Relaxed structures from a DFT study of HfCp(NMe2)3 adsorbed on bare bixbyite Y2O3(111)

They can include metastable forms and reference structures, such as a clean host or a free molecule. Learned potentials proposed many of the starting structures, and made any amorphous part.

A slab (C11H23HfN3O72Y48), relaxed in r2SCAN+rVV10 with the first 40 atoms held:
158
Lattice="14.9658 0 0 -7.4829 12.9608 0 0 0 32" pbc="T T F"
O -0.028 6.558 5
O -1.793 9.699 5
O 1.81 9.658 5.001
O 3.585 6.307 5.317
O -3.818 6.697 5.316
O 0.222 12.912 5.317
O 9.199 3.11 5.449
O 7.665 6.412 5.45
O 10.955 0.029 5.457
O 5.573 3.434 5.451
O 2.027 3.454 5.459
O 9.457 9.473 5.458
Y 7.277 2.026 5.811
Y 9.565 5.29 5.811
Y 5.596 5.64 5.811
Y -0.003 8.639 5.75
Y -1.866 5.791 5.893
Y 3.393 8.45 5.894
Y -1.538 11.675 5.894
Y 11.103 2.109 6.04
Y 3.754 2.286 6.041
Y 1.62 5.535 6.039
Y 7.582 8.562 6.041
Y -3.504 8.785 6.039
Y 1.873 11.597 6.039
Y 0.318 2.337 6.259
Y -5.621 11.512 6.259
Y 5.294 12.068 6.259
O 1.976 0.774 6.368
O 13.301 1.325 6.368
O 7.161 10.857 6.368
O 5.379 0.816 6.641
O 11.563 4.25 6.64
O 5.496 7.889 6.642
O -0.355 4.382 6.806
O 3.86 10.463 6.805
O -3.515 11.072 6.805
O -1.696 7.598 7.076
O 1.743 7.694 7.076
O -0.058 10.624 7.076
O 7.546 2.273 7.973
O 5.683 5.269 7.97
O 9.205 5.396 7.977
O 11.001 1.893 8.211
O 3.623 2.477 8.211
O 7.825 8.573 8.214
O 0.283 2.121 8.445
O 2.001 5.121 8.359
O -4.044 8.646 8.365
O -5.8 11.647 8.44
O 2.031 12.127 8.351
O 5.512 12.167 8.446
Y 2.13 0.873 8.833
Y 5.572 1.331 8.807
Y 13.132 1.42 8.831
Y 10.999 4.167 8.812
Y 5.852 7.457 8.805
Y 7.177 10.666 8.838
Y -0.016 4.35 9.02
Y 7.474 4.313 9.01
Y -3.735 10.784 9.023
Y 3.739 10.805 9.015
Y 9.104 1.168 9.206
Y 3.948 4.476 9.207
Y 1.836 7.234 9.198
Y 9.393 7.288 9.22
Y -2.128 7.729 9.223
Y 0.298 10.913 9.202
O -0.265 6.536 9.6
O 1.985 9.457 9.592
O -1.685 9.926 9.617
O -2.031 3.519 9.713
O 5.446 9.467 9.676
O -3.449 12.942 9.683
O 7.139 0.053 9.812
O 11.34 6.137 9.838
O 3.98 6.729 9.814
O 9.269 3.331 10.023
O 7.399 6.352 10.043
O 5.749 3.23 10.051
O 1.67 1.042 10.96
O 13.201 0.985 10.981
O 7.538 10.976 10.967
O -3.976 10.512 11.237
O 3.624 11.15 11.233
O 0.255 4.265 11.254
O 9.466 0.742 11.39
O 3.372 4.373 11.358
O 9.57 7.81 11.391
O 1.699 7.34 11.584
O -1.956 7.8 11.669
O 0.312 10.735 11.664
Y 2.191 9.54 11.774
Y -1.87 10.056 11.81
Y -0.22 6.345 11.856
Y 7.37 0.052 11.982
Y -1.641 3.088 11.985
Y 3.85 6.524 11.988
Y 5.607 9.999 11.988
Y -3.993 12.808 11.991
Y 1.846 2.863 12.127
Y 11.128 6.411 12.074
Y 11.559 0.192 12.152
Y 9.331 2.969 12.182
Y 5.375 3.334 12.213
Y 7.656 6.594 12.202
Y 9.027 9.908 12.163
Y 7.48 12.946 12.276
O 9.35 5.151 12.447
O 7.271 2.205 12.576
O 5.745 5.505 12.579
O 4.013 8.604 12.564
O -1.99 12.12 12.562
O 3.776 1.945 12.721
O 11.37 2.373 12.744
O 7.245 8.674 12.698
O -0.027 2.079 13.034
O -5.702 11.901 13.038
O 5.662 11.948 13.035
O -1.964 5.289 13.056
H 1.937 5.055 13.493
H -0.532 8.773 13.727
H -3.519 8.896 13.821
H 0.425 4.145 13.873
C 1.079 4.956 14.205
N 0.375 6.218 14.345
H 9.738 8.593 14.264
H 2.241 7.235 14.41
H -1.743 9.928 14.41
N -3.959 6.929 14.502
C -4.175 8.37 14.526
H 8.901 6.663 14.674
C -0.966 9.168 14.657
Hf -1.828 6.098 14.917
C 1.329 7.09 15.019
H 1.541 4.628 15.148
H 9.858 5.258 15.124
H -0.172 9.761 15.148
H -1.089 2.999 15.166
C 9.841 6.343 15.157
H 0.922 8.069 15.236
H 11.304 3.619 15.464
N -1.481 8.113 15.476
H -4.023 8.834 15.507
C -1.485 3.754 15.834
C 12.118 4.086 15.999
H 1.662 6.659 15.977
H 9.747 6.672 16.204
C -0.732 4.603 16.679
H -2.393 9.627 16.652
H 0.34 4.604 16.791
C -1.861 8.67 16.763
C -2.934 5.13 16.958
H 11.127 5.591 17.317
H -2.525 7.999 17.309
C -1.623 5.443 17.377
H -0.983 8.87 17.398
H -1.343 6.195 18.098

A slab (C11H23HfN3O72Y48), relaxed in r2SCAN+rVV10 with the first 40 atoms held:
158
Lattice="14.9658 0 0 -7.4829 12.9608 0 0 0 32" pbc="T T F"
O -0.028 6.558 5
O -1.793 9.699 5
O 1.81 9.658 5.001
O 3.585 6.307 5.317
O -3.818 6.697 5.316
O 0.222 12.912 5.317
O 9.199 3.11 5.449
O 7.665 6.412 5.45
O 10.955 0.029 5.457
O 5.573 3.434 5.451
O 2.027 3.454 5.459
O 9.457 9.473 5.458
Y 7.277 2.026 5.811
Y 9.565 5.29 5.811
Y 5.596 5.64 5.811
Y -0.003 8.639 5.75
Y -1.866 5.791 5.893
Y 3.393 8.45 5.894
Y -1.538 11.675 5.894
Y 11.103 2.109 6.04
Y 3.754 2.286 6.041
Y 1.62 5.535 6.039
Y 7.582 8.562 6.041
Y -3.504 8.785 6.039
Y 1.873 11.597 6.039
Y 0.318 2.337 6.259
Y -5.621 11.512 6.259
Y 5.294 12.068 6.259
O 1.976 0.774 6.368
O 13.301 1.325 6.368
O 7.161 10.857 6.368
O 5.379 0.816 6.641
O 11.563 4.25 6.64
O 5.496 7.889 6.642
O -0.355 4.382 6.806
O 3.86 10.463 6.805
O -3.515 11.072 6.805
O -1.696 7.598 7.076
O 1.743 7.694 7.076
O -0.058 10.624 7.076
O 7.548 2.274 7.975
O 5.687 5.27 7.971
O 9.21 5.402 7.979
O 10.999 1.898 8.215
O 3.625 2.477 8.212
O 7.826 8.573 8.216
O 0.284 2.117 8.443
O 2.007 5.117 8.358
O -4.044 8.646 8.365
O -5.804 11.65 8.44
O 2.03 12.13 8.352
O 5.506 12.166 8.444
Y 2.131 0.876 8.837
Y 5.573 1.332 8.808
Y 13.134 1.42 8.831
Y 11.005 4.17 8.813
Y 5.858 7.456 8.806
Y 7.172 10.668 8.834
Y -0.007 4.344 9.023
Y 7.476 4.316 9.007
Y -3.739 10.787 9.019
Y 3.734 10.799 9.013
Y 9.102 1.17 9.21
Y 3.951 4.474 9.21
Y 1.831 7.225 9.199
Y 9.398 7.291 9.231
Y -2.123 7.732 9.221
Y 0.296 10.915 9.2
O -0.271 6.52 9.589
O 1.975 9.454 9.587
O -1.692 9.938 9.612
O -2.022 3.522 9.708
O 5.444 9.465 9.676
O -3.449 12.944 9.685
O 7.136 0.053 9.816
O 3.987 6.726 9.808
O 11.341 6.14 9.851
O 9.268 3.347 10.031
O 5.751 3.232 10.051
O 7.41 6.35 10.055
O 13.216 0.978 10.973
O 1.676 1.055 10.966
O 7.528 10.981 10.963
O -3.99 10.518 11.226
O 3.615 11.141 11.229
O 0.278 4.264 11.268
O 9.456 0.739 11.387
O 3.38 4.376 11.37
O 9.579 7.813 11.409
O 1.698 7.315 11.559
O -1.935 7.811 11.629
O 0.3 10.723 11.674
Y 2.178 9.527 11.768
Y -1.884 10.054 11.798
Y -0.254 6.332 11.859
Y 7.366 0.05 11.988
Y -1.633 3.105 11.983
Y 3.86 6.523 11.976
Y 5.595 10.001 11.988
Y -3.994 12.812 11.994
Y 11.558 0.191 12.131
Y 1.851 2.866 12.147
Y 11.171 6.411 12.077
Y 9.009 9.921 12.15
Y 9.327 2.979 12.18
Y 5.38 3.336 12.216
Y 7.674 6.598 12.217
Y 7.476 12.957 12.276
O 9.379 5.166 12.538
O 7.272 2.204 12.574
O 5.758 5.508 12.58
O 4.001 8.602 12.567
O -1.995 12.11 12.569
O 3.785 1.944 12.729
O 11.364 2.362 12.69
O 7.239 8.677 12.698
O -0.011 2.086 13.044
O -1.996 5.252 12.969
O -5.707 11.901 13.036
O 5.657 11.951 13.027
H -3.73 9.041 13.411
H 1.959 5.316 13.67
H 1.685 7.76 13.865
H 0.65 4.264 14.288
H 9.3 7.655 14.343
C -3.292 8.623 14.344
H -2.209 8.799 14.331
C 1.155 5.227 14.44
N 0.211 6.333 14.373
N -3.588 7.199 14.483
C 0.932 7.575 14.646
H 11.109 3.454 14.675
H 0.235 8.416 14.699
H -1.28 2.771 14.78
H 9.679 6.025 14.922
Hf -1.882 5.901 15.02
C 10.001 7.064 14.964
H -3.695 9.229 15.163
C 11.794 3.768 15.448
H 1.681 5.18 15.405
C -1.806 3.419 15.473
H 1.483 7.555 15.592
H 9.872 7.442 15.988
N -1.451 7.395 16.489
C -1.218 4.057 16.596
C 11.535 4.61 16.558
H 10.584 5.046 16.825
H -3.409 8.131 16.786
H -0.183 3.98 16.9
H 0.428 6.523 16.931
C -2.229 4.77 17.276
C -0.284 7.243 17.336
C -2.438 8.107 17.271
H 0.249 8.194 17.496
H -2.137 9.148 17.474
H -2.101 5.359 18.17
H -0.563 6.877 18.34
H -2.591 7.636 18.259

A slab (C11H23HfN3O72Y48), relaxed in r2SCAN+rVV10 with the first 40 atoms held:
158
Lattice="14.9658 0 0 -7.4829 12.9608 0 0 0 32" pbc="T T F"
O -0.028 6.558 5
O -1.793 9.699 5
O 1.81 9.658 5.001
O 3.585 6.307 5.317
O -3.818 6.697 5.316
O 0.222 12.912 5.317
O 9.199 3.11 5.449
O 7.665 6.412 5.45
O 10.955 0.029 5.457
O 5.573 3.434 5.451
O 2.027 3.454 5.459
O 9.457 9.473 5.458
Y 7.277 2.026 5.811
Y 9.565 5.29 5.811
Y 5.596 5.64 5.811
Y -0.003 8.639 5.75
Y -1.866 5.791 5.893
Y 3.393 8.45 5.894
Y -1.538 11.675 5.894
Y 11.103 2.109 6.04
Y 3.754 2.286 6.041
Y 1.62 5.535 6.039
Y 7.582 8.562 6.041
Y -3.504 8.785 6.039
Y 1.873 11.597 6.039
Y 0.318 2.337 6.259
Y -5.621 11.512 6.259
Y 5.294 12.068 6.259
O 1.976 0.774 6.368
O 13.301 1.325 6.368
O 7.161 10.857 6.368
O 5.379 0.816 6.641
O 11.563 4.25 6.64
O 5.496 7.889 6.642
O -0.355 4.382 6.806
O 3.86 10.463 6.805
O -3.515 11.072 6.805
O -1.696 7.598 7.076
O 1.743 7.694 7.076
O -0.058 10.624 7.076
O 7.553 2.282 7.978
O 5.676 5.283 7.974
O 9.203 5.398 7.971
O 10.992 1.894 8.215
O 3.622 2.481 8.219
O 7.812 8.578 8.213
O 0.297 2.107 8.447
O 2.002 5.133 8.352
O -4.06 8.662 8.362
O -5.796 11.649 8.445
O 2.027 12.136 8.36
O 5.504 12.159 8.44
Y 2.146 0.866 8.85
Y 5.582 1.337 8.819
Y 13.133 1.411 8.835
Y 11.007 4.155 8.806
Y 5.846 7.465 8.808
Y 7.17 10.673 8.833
Y -0.007 4.324 9.009
Y 7.479 4.324 9.004
Y -3.722 10.804 9.033
Y 3.727 10.802 9.017
Y 9.096 1.174 9.222
Y 3.942 4.489 9.207
Y 1.819 7.239 9.197
Y 9.379 7.298 9.21
Y -2.147 7.759 9.195
Y 0.277 10.928 9.213
O -0.29 6.522 9.586
O 1.974 9.448 9.602
O -1.703 9.929 9.576
O -2.015 3.51 9.678
O 5.445 9.471 9.684
O -3.423 12.949 9.727
O 7.135 0.063 9.835
O 11.315 6.141 9.81
O 3.957 6.754 9.814
O 5.75 3.259 10.033
O 9.274 3.366 10.056
O 7.403 6.359 10.052
O 13.217 0.949 10.967
O 1.698 1.003 10.983
O 7.538 10.98 10.961
O 0.341 4.257 11.223
O 3.612 11.153 11.229
O -3.932 10.586 11.278
O 9.462 0.758 11.402
O 3.386 4.412 11.379
O 9.582 7.836 11.373
O -1.995 7.829 11.58
O 0.259 10.724 11.603
O 1.645 7.333 11.68
Y -0.328 6.306 11.765
Y 2.165 9.558 11.785
Y -1.867 10.013 11.833
Y -1.628 3.111 11.994
Y 11.199 6.35 11.976
Y 3.841 6.552 11.985
Y 5.6 10.01 11.994
Y 7.457 0.072 12.058
Y 1.854 2.855 12.1
Y 9.025 9.92 12.129
Y -3.986 12.816 12.086
Y 11.562 0.195 12.151
Y 9.357 3.011 12.218
Y 5.398 3.387 12.18
Y 7.678 6.626 12.215
Y 14.956 0.001 12.277
O 3.823 1.96 12.632
O 7.27 2.243 12.561
O -2.037 5.192 12.583
O 9.373 5.214 12.585
O 5.752 5.556 12.579
O 3.994 8.629 12.576
O 11.37 2.347 12.712
O 7.264 8.701 12.722
O -1.915 12.054 12.93
O 0.035 2.086 13.032
O 5.662 11.947 13.042
O -5.708 11.897 13.054
H -3.969 8.743 13.727
H 2.202 11.459 13.711
H -1.863 7.583 14.123
H 0.877 10.365 14.194
H -4.119 10.451 14.235
N -2.142 9.67 14.31
H 9.498 0.887 14.396
C -3.586 9.51 14.439
C 1.381 11.307 14.447
N 0.441 12.417 14.437
H -0.418 8.489 14.604
C -1.505 8.43 14.729
H 4.3 2.152 14.801
H 5.868 1.391 14.884
C 8.601 0.625 14.991
H 7.946 1.496 14.979
Hf -1.636 11.728 14.982
N 4.229 0.076 15.123
H 2.224 0.702 15.198
C 4.856 1.365 15.324
H -3.893 9.166 15.437
H 1.881 11.161 15.413
C 2.923 0.049 15.739
H -4.992 12.009 15.711
H -1.702 8.173 15.778
H 8.962 0.471 16.017
H 4.941 1.631 16.39
H -0.057 9.426 16.75
H 2.945 0.397 16.786
C -0.618 10.323 16.959
H 0.972 11.849 17.117
H -2.722 9.597 17.174
C -2.019 10.414 17.188
C -0.074 11.598 17.164
C -2.318 11.745 17.516
C -1.118 12.491 17.468
H 6.475 0.582 17.685
H -3.294 12.128 17.761
